Relaxed structures: amorphous Al65Pb25Si10 oxide

A learned potential made each cell by melting and quenching, and DFT then relaxed it at 0 K.

A cell of the glass, with its volume free (Al26O57Pb10Si4), relaxed in r2SCAN+rVV10:
97
Lattice="11.1407 0 0 0 11.1407 0 0 0 11.1407" pbc="T T T"
O 9.969 1.756 0.241
O 0.319 4.573 0.229
O 8.009 7.846 0.167
O 2.7 6.566 0.345
O 4.805 10.858 0.286
Al 9.01 0.337 0.526
O 10.036 10.015 0.549
O 6.389 2.075 0.657
O 1.702 9.232 0.836
O 2.618 1.575 0.857
Al 6.321 0.335 1.027
Al 1.527 5.449 1.063
Al 4.245 5.597 1.16
O 8.142 4.415 1.527
O 5.321 4.23 1.611
O 2.85 4.469 1.631
Al 0.27 9.83 1.649
Pb 0.407 2.376 1.768
Al 6.798 3.362 1.779
O 7.985 0.37 1.975
Pb 3.194 10.703 2.019
Pb 8.307 8.508 2.299
O 0.63 0.208 2.431
O 9.711 6.571 2.447
Pb 3.853 2.785 2.581
O 1.321 6.373 2.619
O 4.322 6.547 2.734
O 5.56 0.19 2.763
Al 8.569 5.375 2.922
O 10.914 8.882 3.03
Al 11.067 7.181 3.308
O 5.914 8.793 3.332
O 7.195 6.343 3.407
O 6.945 2.708 3.462
Al 7.717 1.033 3.582
Al 2.781 6.68 3.579
Al 5.692 7.1 3.75
Si 5.821 10.267 4.015
O 9.31 1.507 4.066
O 4.903 4.224 4.427
O 9.24 4.505 4.38
O 2.735 8.189 4.367
O 7.204 10.843 4.614
Pb 11.1 11.105 4.627
O 0.434 2.371 4.805
Al 9.919 2.902 4.879
Al 6.407 3.524 4.997
O 2.627 5.456 4.984
O 0.009 6.671 5.001
O 4.647 10.165 5.16
O 5.153 7.248 5.495
Si 3.768 4.355 5.575
Al 3.859 8.621 5.607
O 3.107 2.898 5.701
O 6.977 4.976 5.99
Al 1.14 5.644 5.992
O 6.539 2.169 6.086
Al 8.728 4.927 6.115
Al 1.452 2.6 6.211
O 9.082 3.185 6.486
Al 10.5 7.432 6.511
O 10.124 9.098 6.592
O 9.209 0.484 6.687
O 0.833 4.149 6.739
Al 5.728 6.078 6.779
Al 8.038 1.784 6.943
O 4.469 4.855 6.905
O 1.649 1.04 6.977
O 9.357 6.245 6.989
Pb 4.402 0.956 7.067
O 3.037 8.732 7.148
O 1.005 6.974 7.192
Si 9.687 10.345 7.54
Si 2.223 7.675 8.084
O 6.033 6.746 8.352
O 8.46 9.857 8.518
O 10.914 10.684 8.548
Al 1.254 0.441 8.562
O 7.445 1.462 8.565
O 3.228 6.533 8.595
O 5.544 10.545 8.666
Al 7.181 10.932 9.103
O 4.16 2.164 9.33
O 1.44 8.295 9.363
Al 4.69 6.96 9.464
O 2.758 11.049 9.464
O 1.208 1.928 9.568
Pb 6.052 3.051 9.713
Pb 10.577 3.337 9.772
Al 4.321 10.234 9.859
Pb 9.778 8.467 10.021
O 4.055 8.525 10.162
Al 2.805 1.59 10.268
Pb 7.535 5.879 10.566
Al 2.414 8.152 10.813
O 7.51 10.969 10.814
O 5.263 6.1 10.906

A cell of the glass, with its volume free (Al26O57Pb10Si4), relaxed in r2SCAN+rVV10:
97
Lattice="11.1679 0 0 0 11.1679 0 0 0 11.1679" pbc="T T T"
Al 8.097 4.958 0.084
Si 9.468 10.727 0.087
Al 8.38 2.405 0.534
O 2.217 4.647 0.591
Pb 0.436 2.797 0.74
O 9.135 3.984 1.125
O 6.781 5.598 1.067
Si 2.446 6.207 1.092
O 4.057 6.276 1.319
Al 5.188 4.915 1.447
O 1.23 0.725 1.516
O 8.935 10.331 1.563
O 7.363 1.653 1.74
Pb 4.676 9.549 1.877
Pb 7.632 7.441 2.252
Pb 11.05 8.351 2.418
O 5.127 3.587 2.541
O 1.585 6.445 2.474
Al 7.932 0.13 2.685
O 10.637 2.945 2.808
Al 6.539 2.7 2.943
Al 1.963 0.065 2.971
Al 9.447 4.272 3.006
O 6.602 10.185 3.023
O 3.715 0.057 3.101
O 9.469 6.145 3.066
O 1.638 9.476 3.261
O 7.712 3.946 3.441
O 6.291 6.383 3.682
O 9.053 0.808 3.815
Al 10.519 1.682 3.983
O 4.203 8.315 3.992
O 3.762 5.453 4.087
Al 2.067 5.78 4.067
O 1.033 0.903 4.2
O 6.325 1.598 4.251
Al 7.195 5.178 4.642
Al 4.806 6.769 4.553
Al 2.619 8.788 4.573
O 1.422 4.328 4.73
Pb 3.672 3.239 4.782
O 9.785 4.411 4.803
O 10.359 8.079 4.808
Pb 5.193 10.878 4.854
Al 9.765 6.256 4.959
O 1.947 7.217 5.134
O 8.126 6.353 5.592
O 10.779 2.21 5.712
O 6.197 4.179 5.687
O 10.614 10.64 5.801
Al 0.59 0.743 5.923
Al 0.065 3.991 5.854
O 2.821 9.915 5.857
Pb 7.38 2.179 6.082
Si 10.473 9.106 6.125
Pb 7.124 8.316 6.244
O 10.949 5.874 6.267
O 5.257 6.678 6.284
Al 1.005 7.032 6.621
O 5.162 1.595 6.723
O 3.631 4.456 6.81
Al 5.275 5.029 6.946
O 0.65 8.708 7.031
O 9.223 8.743 7.063
O 1.585 0.649 7.373
O 0.984 3.538 7.472
Al 2.474 10.167 7.505
Al 2.381 4.644 7.997
Si 5.26 0.815 8.119
O 1.579 6.313 8.084
O 6.532 10.959 8.068
O 3.896 11.028 8.4
Al 1.506 2.089 8.515
O 6.018 4.674 8.499
O 7.224 8.217 8.544
O 2.845 8.799 8.779
O 2.678 3.261 9.211
Pb 9.584 7.955 9.205
Al 6.934 9.802 9.301
O 5.452 1.811 9.365
O 3.445 5.699 9.395
Al 2.423 7.157 9.401
Al 5.975 3.401 9.714
Pb 6.043 6.748 9.813
Al 3.865 9.906 9.822
O 1.034 1.237 9.939
O 8.473 10.03 10.139
O 8.364 6.288 10.217
O 5.489 9.518 10.266
Al 3.321 4.29 10.447
O 7.55 3.406 10.496
O 4.929 4.022 11.023
O 10.961 10.113 11.032
O 9.467 1.201 11.123
O 1.929 7.23 11.096
O 2.82 10.335 11.092
Al 1.271 11.111 11.092

A cell of the glass, with its volume free (Al26O57Pb10Si4), relaxed in r2SCAN+rVV10:
97
Lattice="11.058 0 0 0 11.058 0 0 0 11.058" pbc="T T T"
Al 4.176 7.165 0.038
Al 9.267 9.913 0.027
O 0.61 2.612 0.194
O 9.81 5.153 0.33
O 4.508 5.47 0.251
Pb 7.04 4.825 0.372
O 1.451 5.313 0.361
O 8.307 0.265 0.564
O 3.394 10.403 0.864
Pb 0.929 0.094 0.975
O 8.66 2.733 1.092
Al 1.423 3.75 1.18
O 10.077 9.307 1.441
O 3.101 3.214 1.488
O 3.5 7.851 1.578
Pb 6.374 9.45 1.618
Al 9.602 4.135 1.746
Al 4.141 4.646 1.701
Al 8.687 1.167 2.103
Si 3.242 9.392 2.115
Pb 1.358 6.772 2.235
O 10.396 1.108 2.297
O 5.638 4.05 2.365
O 0.215 3.743 2.522
O 7.797 8.121 2.672
O 1.695 9.392 2.703
O 1.81 1.325 2.809
Al 3.311 2.131 2.9
O 8.612 4.916 2.919
O 3.082 5.437 2.872
Al 9.215 9.12 2.949
O 4.903 1.468 3.239
O 7.54 1.85 3.311
Al 0.298 2.093 3.299
O 4.294 9.739 3.306
O 8.568 10.71 3.298
Al 6.117 2.825 3.505
Pb 7.112 6.199 3.779
Al 0.927 9.281 4.313
Al 4.817 0 4.387
O 3.122 3.098 4.386
O 10.238 8.656 4.361
Al 7.721 0.557 4.537
Al 3.149 4.865 4.533
O 10.759 2.04 4.935
O 6.385 10.612 4.936
O 1.762 7.906 4.97
O 0.967 10.793 5.054
O 6.282 3.476 5.155
O 1.689 5.294 5.349
O 4.499 5.481 5.379
O 3.875 0.629 5.654
O 8.114 7.007 5.828
Si 0.417 0.938 5.95
Al 3.162 2.143 5.947
Al 9.655 7.84 5.909
O 8.156 1.422 5.991
Si 1.376 6.737 6.016
O 10.827 6.575 6.232
Al 7.509 2.965 6.393
Al 5.253 4.305 6.53
O 1.576 1.889 6.595
Pb 10.813 4.06 6.553
Pb 4.855 7.589 6.592
O 8.495 4.377 6.794
O 3.749 3.443 6.979
O 10.577 0.344 7.147
Al 7.769 5.947 7.235
O 6.024 5.729 7.371
O 2.135 6.982 7.42
O 9.71 8.719 7.407
Pb 7.812 10.526 7.482
O 6.244 3.038 7.61
O 6.069 8.718 8.238
O 1.664 9.633 8.587
Al 0.352 10.818 8.584
O 8.207 6.792 8.749
Al 1.692 7.881 8.874
Al 5.986 2.045 9.024
Al 9.625 8.099 9.04
Pb 2.98 3.175 9.09
O 0.197 4.07 9.133
O 7.189 0.777 9.22
O 0.976 1.349 9.173
O 4.342 1.494 9.214
O 0.083 7.125 9.489
Al 6.919 7.904 9.515
Pb 3.913 10.208 9.508
O 9.536 2.083 9.602
O 10.322 9.986 9.698
Si 11.049 2.527 9.756
O 3.071 7.691 9.893
O 8.319 8.705 10.243
Al 0.048 5.478 10.295
O 6.669 2.888 10.429
Al 8.104 1.778 10.551
O 5.813 7.823 10.898

A cell of the glass, with its volume free (Al26O57Pb10Si4), relaxed in r2SCAN+rVV10:
97
Lattice="10.8743 0 0 0 10.8743 0 0 0 10.8743" pbc="T T T"
O 3.461 4.038 0.417
Al 1.872 10.649 0.353
O 1.912 8.775 0.453
O 6.465 10.172 0.584
O 0.649 3.094 0.736
Al 6.656 5.499 0.673
O 8.226 6.392 0.682
Al 2.355 2.795 0.927
Al 4.791 10.281 1.062
Al 6.376 2.163 1.282
O 6.412 3.887 1.347
Al 8.88 7.968 1.482
O 4.873 1.074 1.738
O 2.555 6.422 1.681
Pb 9.826 1.336 1.785
O 5.627 6.34 1.857
Al 2.701 8.174 1.916
O 9.204 9.868 1.903
O 1.43 0.081 2.05
O 4.393 8.9 2.118
O 7.492 1.188 2.227
O 7.242 8.369 2.232
Al 7.472 10.162 2.16
Pb 0.364 5.522 2.401
O 2.803 2.436 2.618
Pb 4.127 4.919 2.594
O 9.975 7.365 2.759
Al 5.676 7.745 2.921
Al 1.768 1.169 3.327
Al 4.268 1.634 3.348
O 1.867 8.504 3.414
Pb 10.615 9.257 3.793
O 6.959 10.409 3.879
O 0.367 1.838 4.032
O 5.677 2.32 4.016
Al 7.176 1.347 4.17
O 8.704 2.315 4.194
O 4.149 7.044 4.166
O 3.12 0.73 4.421
O 10.28 4.39 4.426
Pb 7.954 5.333 4.387
O 1.451 5.958 4.43
Al 2.458 7.372 4.597
Si 10.134 2.792 4.722
O 6.34 7.769 4.652
Al 7.001 9.315 5.253
Al 0.194 5.783 5.661
Al 4.804 7.693 5.824
O 7.174 0.992 5.935
O 9.292 6.161 5.957
O 8.525 8.981 6.013
Al 2.518 0.7 6.14
Pb 4.835 4.498 6.15
O 7.195 4.069 6.179
O 2.961 8.068 6.156
O 10.352 2.637 6.335
O 0.352 7.558 6.286
O 5.512 9.387 6.285
O 1.263 10.375 6.33
O 2.134 2.393 6.437
Al 6.867 2.412 6.87
Pb 9.472 0.116 6.986
O 0.812 4.742 6.962
Al 9.487 7.772 6.97
Al 1.466 8.755 7.036
Si 0.876 3.127 7.125
O 5.259 6.608 7.196
O 3.742 0.287 7.306
O 5.261 2.822 7.453
Si 4.869 10.073 7.627
Pb 8.933 4.648 7.887
O 10.149 9.113 8.017
O 7.987 2.285 8.202
O 8.883 6.828 8.368
O 4.339 8.798 8.457
O 0.702 2.682 8.642
O 5.902 10.851 8.597
O 1.591 8.683 8.834
Al 5.413 7.128 8.949
Pb 4.444 1.875 9.287
O 6.806 8.303 9.4
O 8.394 10.866 9.44
Si 8.158 1.601 9.644
Al 10.748 9.193 9.655
O 6.503 5.889 9.795
Al 3.104 8.653 9.791
Al 6.925 9.99 9.761
Al 8.122 7.154 9.892
O 3.931 7.065 10.033
Al 0.431 1.93 10.172
O 0.342 10.83 10.256
O 9.484 2.148 10.373
Pb 2.244 5.658 10.374
O 6.78 1.854 10.472
O 9.506 8.282 10.618
O 3.657 10.233 10.616
O 2.232 1.468 10.662

A cell of the glass, with its volume free (Al26O57Pb10Si4), relaxed in r2SCAN+rVV10:
97
Lattice="10.928 0 0 0 10.928 0 0 0 10.928" pbc="T T T"
O 1.892 4.286 0.092
O 0.55 2.016 0.191
O 4.107 7.007 0.235
O 9.186 5.815 0.348
Al 3.53 5.294 0.361
O 1.577 8.457 0.597
Si 7.592 1.528 0.72
Si 10.923 8.842 0.688
Pb 5.876 8.486 0.839
O 10.829 10.458 0.909
O 6.855 0.228 1.348
O 3.656 9.559 1.429
Al 2.991 7.725 1.496
O 4.356 4.211 1.607
Al 1.202 4.863 1.639
O 2.419 6.042 1.809
O 2.403 0.833 1.896
Al 1.085 1.923 1.921
O 8.238 2.506 1.877
Al 9.488 6.478 1.899
O 10.24 8.069 1.944
Pb 6.799 4.493 2.066
O 10.687 5.274 2.535
O 1.802 3.456 2.571
Si 2.959 10.449 2.631
O 10.71 1.589 3.024
O 8.085 6.638 2.966
O 4.021 7.688 2.971
Al 3.434 3.976 3.106
Al 9.118 2.224 3.362
O 1.847 9.668 3.536
Pb 6.532 10.345 3.531
Pb 10.472 10.183 3.737
O 4.051 10.925 3.736
O 6.614 3.699 4.186
O 4.117 5.265 4.223
O 8.296 0.993 4.295
O 4.12 2.866 4.285
O 9.26 3.723 4.281
Al 10.59 4.908 4.313
Si 3.997 6.917 4.355
Al 8.538 7.35 4.487
O 8.378 9.074 4.791
Al 4.178 1.262 4.932
O 10.001 6.473 4.908
O 1.121 4.605 5.211
O 2.576 7.122 5.164
O 5.243 7.415 5.225
Al 5.164 4.111 5.254
O 5.771 0.821 5.43
Al 7.866 4.046 5.502
Al 7.426 1.145 5.827
Pb 2.572 9.513 5.84
O 6.429 5.102 6.13
Al 1.712 5.93 6.141
O 2.974 1.3 6.247
O 8.029 7.124 6.229
O 0.456 10.328 6.288
Al 6.255 6.844 6.522
O 7.596 2.656 6.604
Al 8.034 9.142 6.585
O 9.113 4.646 6.67
Pb 0.487 1.748 6.85
Al 9.601 6.313 6.816
O 4.249 3.859 6.926
O 7.931 10.865 6.943
O 0.395 6.697 7.071
O 6.436 8.648 7.264
Al 3.523 2.33 7.595
O 2.662 5.99 7.715
O 9.381 8.832 7.773
Al 0.015 9.721 7.927
O 5.344 6.523 8.088
Al 4.176 5.184 8.18
O 1.505 8.797 8.388
O 2.012 2.631 8.515
Pb 8.084 3.831 8.535
Al 1.4 7.033 8.512
O 4.679 1.524 8.605
O 9.171 6.342 8.634
Al 5.777 8.09 8.792
Pb 6.514 0.234 8.877
O 10.914 0.284 8.888
O 10.435 3.895 9.349
Al 8.847 7.956 9.277
O 4.85 9.289 9.663
O 4.221 4.521 9.796
O 7.205 8.059 9.819
Al 1.051 3.238 9.88
Al 10.191 5.562 9.889
O 0.782 6.355 9.93
Pb 2.746 10.116 10.124
O 10.076 8.627 10.262
Al 10.415 0.671 10.546
O 8.735 1.106 10.562
Pb 4.34 2.352 10.793
O 6.545 2.486 10.838

A cell of the glass, with its volume free (Al26O57Pb10Si4), relaxed in r2SCAN+rVV10:
97
Lattice="11.0192 0 0 0 11.0192 0 0 0 11.0192" pbc="T T T"
O 4.184 10.106 0.015
Al 2.792 9.024 0.299
Al 10.875 9.656 0.302
O 10.121 4.38 0.421
O 6.996 4.538 0.398
Pb 8.455 2.815 0.686
O 0.093 0.246 0.891
O 2.306 1.649 0.895
Pb 1.816 3.903 0.912
Al 5.402 4.963 0.993
Pb 4.858 1.19 1.112
O 2.643 7.687 1.437
O 10.875 8.317 1.351
O 4.324 3.699 1.539
O 7.769 8.522 1.57
Si 1.435 0.582 1.755
Pb 9.56 6.383 1.863
O 2.25 10.124 1.943
O 5.423 6.286 2.319
O 6.581 11.001 2.263
Al 6.555 9.266 2.566
Al 3.811 7.243 2.72
Al 1.094 8.25 2.65
O 4.855 8.821 2.857
O 0.49 6.649 3.131
O 3.924 0.731 3.211
O 9.231 0.823 3.215
O 0.975 1.054 3.224
O 3.102 5.718 3.327
Al 3.531 9.959 3.439
Al 7.629 0.26 3.641
O 6.473 4.312 3.629
Pb 4.187 3.749 3.789
Si 6.252 5.896 3.762
O 0.18 9.413 3.813
Al 10.68 0.111 3.868
O 7.587 6.775 3.928
O 2.615 8.341 3.869
Pb 8.889 3.036 4.081
O 0.936 4.038 4.142
Al 1.524 5.658 4.083
O 7.531 9.527 4.107
O 7.207 1.621 4.648
Al 3.538 1.112 4.937
O 5.246 6.233 5.007
Al 7.938 8.07 5.047
O 3.54 10.389 5.213
Al 1.002 3.008 5.545
Al 10.733 9.14 5.542
Al 2.339 8.049 5.638
O 10.183 10.82 5.587
O 2.172 1.803 5.666
O 1.57 6.458 5.67
O 9.528 7.928 5.703
O 10.364 2.406 5.765
O 4.802 1.94 5.899
Al 6.522 1.406 6.271
O 6.078 10.701 6.343
Pb 10.405 5.525 6.37
O 6.793 7.977 6.422
Al 5.215 7.121 6.522
O 3.874 8.262 6.459
O 1.115 8.918 6.551
Al 9.857 1.045 6.776
Al 4.335 10.07 6.819
O 1.127 4.087 6.934
O 8.196 1.566 7.068
Al 6.867 9.496 7.374
Al 4.32 1.981 7.643
O 3.642 0.351 7.834
O 6.05 2.249 8.004
O 8.392 9.829 7.989
O 4.978 6.325 8.061
O 5.331 9.377 8.21
O 10.413 0.605 8.406
Al 2 4.144 8.421
O 3.285 3.006 8.533
Al 7.696 2.249 8.623
O 10.429 5.742 8.619
Pb 0.857 7.651 8.681
O 2.513 5.778 8.965
Pb 1.73 0.912 9.225
O 8.718 3.593 9.197
Al 9.003 10.856 9.213
Si 3.985 6.386 9.348
Pb 7.381 5.688 9.456
O 0.888 3.531 9.662
Al 10.318 4.326 9.679
O 7.987 1.095 9.897
O 3.703 7.942 9.858
Al 5.065 9.145 9.877
O 6.683 8.695 10.263
O 1.336 9.429 10.346
O 4.706 5.665 10.579
O 8.749 7.076 10.638
O 9.25 9.664 10.563
Si 8.082 8.494 11.009
